Relaxed structures: R3m GeTe(11-20) on C2/m BaBiO3(111)

2 cells of GeTe(11-20) on 1 of BaBiO3(111), with [2-201] along [1-10]; the film is strained by +3.8% and −0.7% in the plane and −0.6% along its normal. The learned potential PET-MAD placed the film on the substrate, for up to three pairs of terminations. DFT then relaxed up to 6 Å on each side of the interface, with the rest of the substrate held and the rest of the film rigid, and the same atoms of each slab alone.

The interface (16 Ba, 16 Bi, 22 Ge, 48 O and 22 Te atoms), relaxed in r2SCAN+rVV10:
124
Lattice="6.1297 0 0 0.0374 8.7178 0 0 0 60.48" pbc="T T F"
O 1.384 8.537 7.013
O 5.198 4.206 7.068
Bi 3.339 4.167 7.901
Ba 0.077 1.999 7.972
O 3.271 1.897 8.102
Ba 0.174 6.297 8.06
Bi 3.009 8.537 8.208
O 3.076 6.429 8.264
O 4.96 8.492 8.998
O 1.153 3.945 9.468
O 4.202 4.19 9.891
O 1.972 8.65 9.988
O 0.086 6.284 10.896
Ba 2.96 2.105 11.123
Bi 6.025 4.185 11.085
Ba 2.962 6.267 11.116
Bi 6.055 8.528 11.11
O 5.798 2.1 11.33
O 1.617 4.171 12.332
O 4.225 8.228 12.474
O 4.783 4.508 12.799
O 1.262 8.565 12.94
O 3.197 1.941 13.918
Ba 6.014 1.996 14.149
Bi 2.973 4.204 14.175
Ba 6.062 6.412 14.201
Bi 2.992 8.563 14.175
O 2.749 6.466 14.432
O 4.723 8.56 15.41
O 1.164 3.9 15.551
O 1.721 0.18 15.876
O 4.33 4.237 16.017
O 0.173 6.331 16.995
Ba 2.99 6.386 17.226
Ba 3.001 2.084 17.278
Bi 6.06 4.235 17.252
Bi 6.079 8.594 17.252
O 5.818 2.139 17.51
O 1.661 4.233 18.487
O 4.269 8.29 18.628
O 4.827 4.57 18.953
O 1.306 8.627 19.095
O 3.241 2.003 20.072
Ba 6.058 2.058 20.303
Bi 3.017 4.266 20.33
Bi 3.036 8.625 20.33
Ba 6.106 6.474 20.356
O 2.793 6.528 20.587
O 4.767 8.622 21.565
O 1.208 3.962 21.706
O 1.765 0.242 22.031
O 4.374 4.299 22.172
O 0.217 6.393 23.15
Ba 3.045 2.146 23.433
Bi 6.104 4.297 23.407
Ba 3.034 6.447 23.381
Bi 6.123 8.656 23.407
O 5.862 2.201 23.664
O 1.705 4.295 24.642
O 4.314 8.351 24.783
O 4.871 4.632 25.108
O 1.35 8.689 25.249
O 3.316 2.015 26.371
Ba 0.012 2.145 26.518
Bi 3.083 4.339 26.467
Ba 6.143 6.495 26.535
Bi 3.064 8.651 26.474
O 2.813 6.56 26.643
O 4.731 8.434 27.871
O 1.44 4.043 28.002
O 1.742 0.213 28.182
O 4.514 4.531 28.198
O 5.64 2.097 29.131
O 0.272 6.478 29.185
Ba 3.093 2.257 29.376
Ba 3.035 6.558 29.383
Bi 6.105 8.695 29.549
Bi 6.093 4.303 29.578
O 4.035 8.62 30.936
O 3.874 4.409 31.037
Ge 4.079 0.791 32.461
Te 1.091 1.337 32.597
Ge 3.927 5.178 32.596
Te 1.007 5.693 32.701
Ge 1.006 3.312 34.484
Ge 1.027 7.646 34.593
Te 4.262 3.39 34.733
Te 4.304 7.777 34.706
Ge 4.152 1.019 36.698
Ge 4.181 5.371 36.702
Te 1.382 1.287 36.778
Te 1.367 5.655 36.775
Ge 1.23 3.178 38.802
Te 4.507 3.467 38.805
Ge 1.249 7.537 38.802
Te 4.526 7.826 38.805
Ge 4.285 0.998 40.879
Te 1.433 1.287 40.881
Ge 4.304 5.357 40.879
Te 1.452 5.646 40.881
Ge 1.23 3.178 42.955
Te 4.507 3.467 42.958
Ge 1.249 7.537 42.955
Te 4.526 7.826 42.958
Ge 4.285 0.998 45.031
Te 1.433 1.287 45.034
Ge 4.304 5.357 45.031
Te 1.452 5.646 45.034
Ge 1.23 3.178 47.107
Te 4.507 3.467 47.11
Ge 1.249 7.537 47.107
Te 4.526 7.826 47.11
Ge 4.176 1.1 49.084
Ge 4.195 5.459 49.084
Te 1.445 1.292 49.167
Te 1.464 5.651 49.167
Te 4.517 3.533 51.372
Te 4.536 7.892 51.372
Ge 1.292 3.391 51.548
Ge 1.311 7.75 51.548
Ge 4.188 1.313 53.164
Ge 4.206 5.672 53.164
Te 1.477 1.316 53.408
Te 1.495 5.674 53.408

The strained slab of R3m GeTe(11-20) alone (22 Ge and 22 Te atoms), relaxed in r2SCAN+rVV10:
44
Lattice="6.1297 0 0 0.0374 8.7178 0 0 0 34.56" pbc="T T F"
Te 1.431 1.324 6.902
Te 1.45 5.683 6.902
Ge 4.082 1.335 7.108
Ge 4.1 5.694 7.108
Ge 1.212 3.392 8.765
Ge 1.231 7.751 8.765
Te 4.45 3.544 8.904
Te 4.47 7.903 8.904
Te 1.407 1.294 11.045
Te 1.426 5.653 11.045
Ge 4.119 1.105 11.165
Ge 4.138 5.464 11.166
Ge 1.18 3.163 13.123
Te 4.457 3.452 13.126
Ge 1.199 7.522 13.123
Te 4.476 7.811 13.126
Ge 4.236 0.983 15.199
Te 1.383 1.272 15.202
Ge 4.255 5.342 15.199
Te 1.402 5.631 15.202
Ge 1.18 3.163 17.275
Te 4.457 3.452 17.278
Ge 1.199 7.522 17.275
Te 4.476 7.811 17.278
Ge 4.236 0.983 19.352
Te 1.383 1.272 19.354
Ge 4.255 5.342 19.352
Te 1.402 5.631 19.354
Ge 1.18 3.163 21.428
Te 4.457 3.452 21.431
Ge 1.199 7.522 21.428
Te 4.476 7.811 21.431
Ge 4.127 1.085 23.404
Ge 4.145 5.444 23.404
Te 1.396 1.277 23.487
Te 1.414 5.636 23.487
Te 4.468 3.518 25.693
Te 4.486 7.877 25.693
Ge 1.242 3.376 25.868
Ge 1.261 7.735 25.868
Ge 4.138 1.298 27.485
Ge 4.157 5.657 27.485
Te 1.427 1.301 27.728
Te 1.446 5.66 27.728

The interface (16 Ba, 16 Bi, 22 Ge, 48 O and 22 Te atoms), relaxed in r2SCAN+rVV10:
124
Lattice="6.1297 0 0 0.0374 8.7178 0 0 0 60.48" pbc="T T F"
O 1.427 4.092 6.903
O 4.74 4.223 7.098
Ba 6.054 2.254 8.021
Bi 3.014 4.151 8.12
Ba 0.032 6.036 8.132
Bi 3.045 8.529 8.183
O 3.19 2.045 8.428
O 2.83 6.242 8.508
O 4.965 8.451 8.97
O 1.217 3.911 9.625
O 4.282 4.214 9.996
O 1.943 8.624 9.963
O 0.09 6.272 10.993
Bi 6.07 8.513 11.142
Ba 2.95 2.059 11.205
Bi 6.023 4.182 11.234
Ba 2.949 6.283 11.209
O 5.821 2.095 11.409
O 1.617 4.171 12.44
O 4.225 8.228 12.581
O 4.783 4.508 12.906
O 1.262 8.565 13.047
O 3.197 1.941 14.025
Ba 6.014 1.996 14.256
Bi 2.973 4.204 14.282
Ba 6.062 6.412 14.308
Bi 2.992 8.563 14.282
O 2.749 6.466 14.539
O 4.723 8.56 15.517
O 1.164 3.9 15.658
O 1.721 0.18 15.983
O 4.33 4.237 16.125
O 0.173 6.331 17.102
Ba 2.99 6.386 17.333
Ba 3.001 2.084 17.386
Bi 6.06 4.235 17.359
Bi 6.079 8.594 17.359
O 5.818 2.139 17.617
O 1.661 4.233 18.594
O 4.269 8.29 18.736
O 4.827 4.57 19.061
O 1.306 8.627 19.202
O 3.241 2.003 20.179
Ba 6.058 2.058 20.411
Bi 3.017 4.266 20.437
Bi 3.036 8.625 20.437
Ba 6.106 6.474 20.463
O 2.793 6.528 20.694
O 4.767 8.622 21.672
O 1.208 3.962 21.813
O 1.765 0.242 22.138
O 4.374 4.299 22.279
O 0.217 6.393 23.257
Ba 3.045 2.146 23.54
Bi 6.104 4.297 23.514
Ba 3.034 6.447 23.488
Bi 6.123 8.656 23.514
O 5.862 2.201 23.772
O 1.705 4.295 24.749
O 4.314 8.351 24.89
O 4.871 4.632 25.215
O 1.35 8.689 25.357
O 3.295 2.028 26.416
Ba 6.115 2.11 26.577
Bi 3.04 4.358 26.601
Ba 6.147 6.528 26.608
Bi 3.066 8.668 26.561
O 2.813 6.57 26.74
O 4.725 8.451 27.947
O 1.215 4.097 27.973
O 1.758 0.202 28.241
O 4.193 4.557 28.663
O 5.604 2.121 29.167
O 0.21 6.486 29.233
Ba 3.002 2.231 29.511
Ba 2.97 6.734 29.52
Bi 6.03 0.022 29.638
Bi 6.041 4.34 29.653
O 4.093 0.004 30.986
O 3.513 2.516 32.07
Ge 4.42 1.091 32.375
Te 0.805 1.698 32.639
Te 1.074 6.061 32.743
Ge 3.77 5.93 32.966
Ge 0.705 3.741 34.607
Te 4.036 8.242 34.597
Ge 0.891 8.046 34.674
Te 3.992 3.971 34.806
Te 0.959 1.702 36.841
Te 0.99 6.078 36.844
Ge 3.858 5.791 36.861
Ge 3.688 1.536 36.973
Ge 0.745 3.602 38.902
Te 4.022 3.891 38.905
Ge 0.764 7.961 38.902
Te 4.041 8.25 38.905
Ge 3.801 1.423 40.978
Te 0.948 1.712 40.981
Ge 3.819 5.782 40.978
Te 0.967 6.071 40.981
Ge 0.745 3.602 43.054
Te 4.022 3.891 43.057
Ge 0.764 7.961 43.054
Te 4.041 8.25 43.057
Ge 3.801 1.423 45.13
Te 0.948 1.712 45.133
Ge 3.819 5.782 45.13
Te 0.967 6.071 45.133
Ge 0.745 3.602 47.207
Te 4.022 3.891 47.21
Ge 0.764 7.961 47.207
Te 4.041 8.25 47.21
Ge 3.691 1.524 49.183
Ge 3.71 5.883 49.183
Te 0.96 1.717 49.266
Te 0.979 6.075 49.266
Te 4.032 3.957 51.472
Te 4.051 8.316 51.472
Ge 0.807 3.816 51.647
Ge 0.826 8.174 51.647
Ge 3.703 1.738 53.263
Ge 3.721 6.096 53.263
Te 0.992 1.74 53.507
Te 1.01 6.099 53.507
